Relaxed structures: I41/amd Sn(110) on Fd-3m YRh2(110)

6 cells of Sn(110) on 2 of YRh2(110), with [001] along [1-1-2]; the film is strained by +4.7% and −4.1% in the plane and −0.4% along its normal. The learned potential PET-MAD placed the film on the substrate, for up to three pairs of terminations. DFT then relaxed up to 6 Å on each side of the interface, with the rest of the substrate held and the rest of the film rigid, and the same atoms of each slab alone.

The interface (Rh40Sn36Y20), relaxed in r2SCAN+rVV10:
96
Lattice="5.2905 7.4819 0 -5.2905 7.4819 0 0 0 36" pbc="T T F"
Y 0.007 2.005 6.523
Y -2.638 7.344 6.524
Y 2.653 7.344 6.524
Y 0.007 9.487 6.523
Rh -1.317 4.67 6.601
Rh 1.326 4.676 6.601
Rh -1.317 12.152 6.601
Rh 1.326 12.158 6.601
Rh 0.001 6.596 7.637
Rh -2.643 10.233 7.637
Rh 2.647 10.233 7.637
Rh 0.001 14.078 7.637
Rh -3.964 8.413 9.013
Rh -1.319 8.418 9.012
Rh 1.326 8.413 9.013
Rh 3.972 8.418 9.012
Y 0.003 3.762 9.117
Y -2.642 5.59 9.118
Y 2.648 5.59 9.118
Y 0.003 11.244 9.117
Rh 0 6.547 10.308
Rh -2.645 10.285 10.306
Rh 2.646 10.285 10.306
Rh 0 14.029 10.308
Y 0 1.871 11.679
Rh -1.323 4.676 11.679
Rh 1.323 4.676 11.679
Y -2.645 7.482 11.679
Y 2.645 7.482 11.679
Y 0 9.352 11.679
Rh -1.323 12.158 11.679
Rh 1.323 12.158 11.679
Rh 0 6.547 13.001
Rh -2.645 10.288 13.001
Rh 2.645 10.288 13.001
Rh 0 14.029 13.001
Y -0.012 3.738 14.318
Y -2.635 5.626 14.333
Y 2.627 5.572 14.287
Rh -3.963 8.427 14.331
Rh -1.319 8.423 14.296
Rh 1.32 8.403 14.277
Rh 3.963 8.408 14.268
Y 0.014 11.269 14.268
Rh 2.651 10.225 15.631
Rh -2.607 10.298 15.646
Rh -0.031 14.038 15.609
Rh -0.021 6.572 15.659
Y 2.569 7.39 16.837
Y 0.045 9.463 16.815
Rh 1.342 12.176 16.839
Y -0.018 1.822 16.867
Rh -1.331 4.628 16.902
Rh 1.3 4.645 16.91
Y -2.594 7.526 16.938
Rh -1.324 12.208 16.998
Rh 2.603 10.309 18.447
Rh 0.26 14.153 18.382
Rh -2.688 10.265 18.496
Rh -0.091 6.387 18.559
Sn -0.006 3.696 19.246
Sn -2.628 5.531 19.244
Sn 0.082 11.454 19.187
Sn 2.494 5.475 19.252
Sn 3.752 8.239 19.568
Sn -0.981 8.567 19.639
Sn -4.587 7.341 21.158
Sn 1.53 9.209 21.187
Sn -3.062 9.878 21.274
Sn 0.215 6.308 21.419
Sn -1.853 3.947 21.762
Sn -1.099 12.396 21.78
Sn -1.539 8.013 23.296
Sn -0.774 1.644 23.476
Sn 1.021 4.137 23.54
Sn -3.427 5.668 23.564
Sn 2.707 6.783 23.561
Sn 0.167 10.465 23.655
Sn -1.172 4.923 25.601
Sn 0.591 7.417 25.601
Sn -3.817 8.664 25.601
Sn 2.355 9.911 25.601
Sn -2.054 11.158 25.601
Sn -0.29 13.652 25.601
Sn 0.144 3.038 27.73
Sn 1.907 5.532 27.73
Sn -2.501 6.779 27.73
Sn 3.671 8.026 27.73
Sn -0.738 9.273 27.73
Sn 1.026 11.767 27.73
Sn -2.054 3.678 29.664
Sn -0.29 6.172 29.664
Sn -4.699 7.419 29.664
Sn 1.473 8.666 29.664
Sn -2.936 9.913 29.664
Sn -1.172 12.407 29.664

The strained slab of I41/amd Sn(110) alone (Sn36), relaxed in r2SCAN+rVV10:
36
Lattice="5.2905 7.4819 0 -5.2905 7.4819 0 0 0 24" pbc="T T F"
Sn -0.019 2.613 6.821
Sn 1.748 5.107 6.804
Sn -2.66 6.348 6.823
Sn 3.504 7.606 6.827
Sn -0.902 8.849 6.822
Sn 0.861 11.336 6.831
Sn -1.918 3.85 8.812
Sn -0.154 6.348 8.795
Sn -4.561 7.6 8.81
Sn 1.603 8.846 8.814
Sn -2.805 10.101 8.799
Sn -1.043 12.595 8.804
Sn -0.907 1.538 10.968
Sn 0.853 4.035 10.96
Sn -3.56 5.272 10.961
Sn 2.626 6.522 10.971
Sn -1.791 7.762 10.959
Sn -0.019 10.251 10.979
Sn -1.174 4.989 13.035
Sn 0.589 7.483 13.035
Sn -3.82 8.73 13.035
Sn 2.353 9.977 13.035
Sn -2.056 11.224 13.035
Sn -0.293 13.718 13.035
Sn 0.142 3.104 15.164
Sn 1.905 5.598 15.164
Sn -2.503 6.845 15.164
Sn 3.669 8.092 15.164
Sn -0.74 9.339 15.164
Sn 1.024 11.833 15.164
Sn -2.056 3.745 17.099
Sn -0.293 6.238 17.099
Sn -4.701 7.485 17.099
Sn 1.471 8.732 17.099
Sn -2.938 9.979 17.099
Sn -1.174 12.473 17.099

The interface (Rh40Sn36Y20), relaxed in r2SCAN+rVV10:
96
Lattice="5.2905 7.4819 0 -5.2905 7.4819 0 0 0 38.4" pbc="T T F"
Rh -2.637 10.534 7.056
Rh 2.654 10.534 7.056
Y 0.005 3.522 8.007
Y 0.005 11.004 8.007
Y -2.643 5.655 8.155
Y 2.648 5.655 8.155
Rh -3.963 8.404 8.31
Rh -1.321 8.406 8.309
Rh 1.327 8.404 8.31
Rh 3.97 8.406 8.309
Rh 0.001 6.462 9.343
Rh 0.001 13.944 9.343
Rh -2.642 10.249 9.565
Rh 2.648 10.249 9.565
Y 0 1.873 10.812
Rh -1.313 4.658 10.75
Rh 1.312 4.656 10.751
Y -2.646 7.465 10.817
Y 2.644 7.465 10.817
Y 0 9.355 10.812
Rh -1.313 12.14 10.75
Rh 1.312 12.138 10.751
Rh -0.001 6.548 12.049
Rh 0 14.03 12.049
Rh -2.645 10.31 12.152
Rh 2.645 10.31 12.152
Y 0 3.741 13.432
Y -2.645 5.611 13.432
Y 2.645 5.611 13.432
Rh -3.968 8.417 13.432
Rh -1.323 8.417 13.432
Rh 1.323 8.417 13.432
Rh 3.968 8.417 13.432
Y 0 11.223 13.432
Rh 0.002 6.549 14.736
Rh 0 14.035 14.711
Rh -2.641 10.246 14.814
Rh 2.632 10.241 14.787
Rh -1.318 4.646 16.007
Y -2.643 7.532 16.002
Y 2.666 7.502 16.024
Rh -1.326 12.177 16.04
Rh 1.317 12.176 16.012
Y -0.003 1.874 16.118
Rh 1.308 4.663 16.055
Y 0 9.328 16.074
Rh -0.043 6.469 17.375
Rh 2.627 10.366 17.42
Rh 0.009 14.035 17.366
Rh -2.629 10.404 17.472
Y -2.649 5.73 18.51
Rh 1.332 8.398 18.549
Y 2.598 5.716 18.608
Y 0.012 11.218 18.634
Rh -3.921 8.532 18.691
Rh -1.319 8.465 18.692
Rh 3.93 8.5 18.731
Y -0.043 3.605 18.805
Rh 2.433 10.241 20.111
Sn 0.055 14.089 20.083
Sn -0.084 6.471 20.192
Rh -2.462 10.317 20.261
Sn 0.106 9.244 20.991
Sn 0.6 1.718 21.274
Sn -2.494 4.925 21.494
Sn 3.384 5.043 21.566
Sn 3.029 9.237 22.564
Sn 1.336 6.626 22.984
Sn -1.954 9.806 23.081
Sn -3.38 7.163 23.245
Sn -0.407 4.182 23.502
Sn 0.053 12.387 23.701
Sn 1.814 10.554 25.129
Sn 4.29 7.229 25.231
Sn -0.128 8.281 25.198
Sn 0.789 2.092 25.337
Sn 2.596 4.615 25.303
Sn -1.888 5.809 25.484
Sn -1.425 2.668 27.359
Sn 0.338 5.162 27.359
Sn -4.071 6.409 27.359
Sn 2.102 7.656 27.359
Sn -2.307 8.903 27.359
Sn -0.544 11.397 27.359
Sn -0.109 0.783 29.489
Sn 1.654 3.277 29.489
Sn -2.754 4.524 29.489
Sn 3.418 5.771 29.489
Sn -0.991 7.018 29.489
Sn 0.773 9.512 29.489
Sn -0.543 3.917 31.423
Sn 1.22 6.411 31.423
Sn -3.189 7.658 31.423
Sn 2.984 8.905 31.423
Sn -1.425 10.152 31.423
Sn 0.338 12.646 31.423

The interface (Rh40Sn36Y20), relaxed in r2SCAN+rVV10:
96
Lattice="5.2905 7.4819 0 -5.2905 7.4819 0 0 0 38.4" pbc="T T F"
Rh -0.002 6.368 7.246
Rh -2.642 10.477 7.248
Rh 2.648 10.477 7.248
Rh -0.002 13.85 7.246
Y 0.002 3.614 8.166
Y -2.645 5.736 8.168
Y 2.645 5.736 8.168
Y 0.002 11.096 8.166
Rh -3.968 8.417 8.46
Rh -1.326 8.415 8.46
Rh 1.323 8.417 8.46
Rh 3.964 8.415 8.46
Rh 0.003 6.514 9.749
Rh 0.003 13.996 9.749
Rh -2.645 10.317 9.75
Rh 2.645 10.317 9.75
Y -0.001 1.883 10.999
Rh -1.323 4.677 11.016
Rh 1.321 4.674 11.017
Y -2.645 7.467 10.998
Y 2.645 7.467 10.998
Y -0.001 9.365 10.999
Rh -1.323 12.159 11.016
Rh 1.321 12.156 11.017
Rh 0 6.547 12.374
Rh -2.645 10.288 12.374
Rh 2.645 10.288 12.374
Rh 0 14.029 12.374
Y 0 3.741 13.696
Y -2.645 5.611 13.696
Y 2.645 5.611 13.696
Rh -3.968 8.417 13.696
Rh -1.323 8.417 13.696
Rh 1.323 8.417 13.696
Rh 3.968 8.417 13.696
Y 0 11.223 13.696
Rh 2.636 10.243 15.049
Rh 0.006 6.593 15.057
Rh -2.644 10.254 15.065
Rh -0.005 14.074 15.06
Y -0.004 1.832 16.244
Rh -1.329 4.672 16.293
Rh 1.329 4.689 16.333
Y -2.627 7.511 16.274
Y 2.636 7.48 16.3
Rh -1.329 12.174 16.291
Rh 1.303 12.158 16.259
Y -0.005 9.347 16.396
Rh -0.035 6.48 17.703
Rh -2.571 10.422 17.736
Rh 2.59 10.413 17.686
Rh -0.021 13.872 17.73
Rh -3.933 8.418 18.677
Y 0.023 3.593 18.796
Rh 3.964 8.427 18.771
Y -2.703 5.737 18.85
Rh 1.351 8.403 18.946
Y 2.627 5.801 19.018
Rh -1.29 8.464 19.098
Y -0.049 11.168 19.051
Sn 2.774 10.315 20.416
Sn -0.176 6.171 20.509
Sn -2.797 10.092 20.544
Sn 0.043 14.403 20.504
Sn 0.298 8.837 21.387
Sn 3.499 5.062 22.102
Sn -0.183 2.1 22.151
Sn -2.79 6.373 22.227
Sn 0.866 11.506 22.779
Sn 0.52 4.957 23.203
Sn 2.674 7.97 23.234
Sn -1.972 8.945 23.428
Sn 0.096 7.405 25.028
Sn 0.72 1.241 25.05
Sn 4.371 6.24 25.098
Sn 2.62 3.772 25.183
Sn -1.817 4.967 25.156
Sn 1.708 10.036 25.203
Sn -1.354 1.927 27.197
Sn 0.409 4.421 27.197
Sn -3.999 5.668 27.197
Sn 2.173 6.915 27.197
Sn -2.236 8.162 27.197
Sn -0.472 10.656 27.197
Sn 1.726 2.536 29.327
Sn 3.489 5.03 29.327
Sn -0.919 6.277 29.327
Sn 5.253 7.524 29.327
Sn 0.844 8.771 29.327
Sn 2.608 11.265 29.327
Sn -0.472 3.176 31.261
Sn 1.292 5.67 31.261
Sn -3.117 6.917 31.261
Sn 3.055 8.164 31.261
Sn -1.354 9.411 31.261
Sn 0.41 11.905 31.261
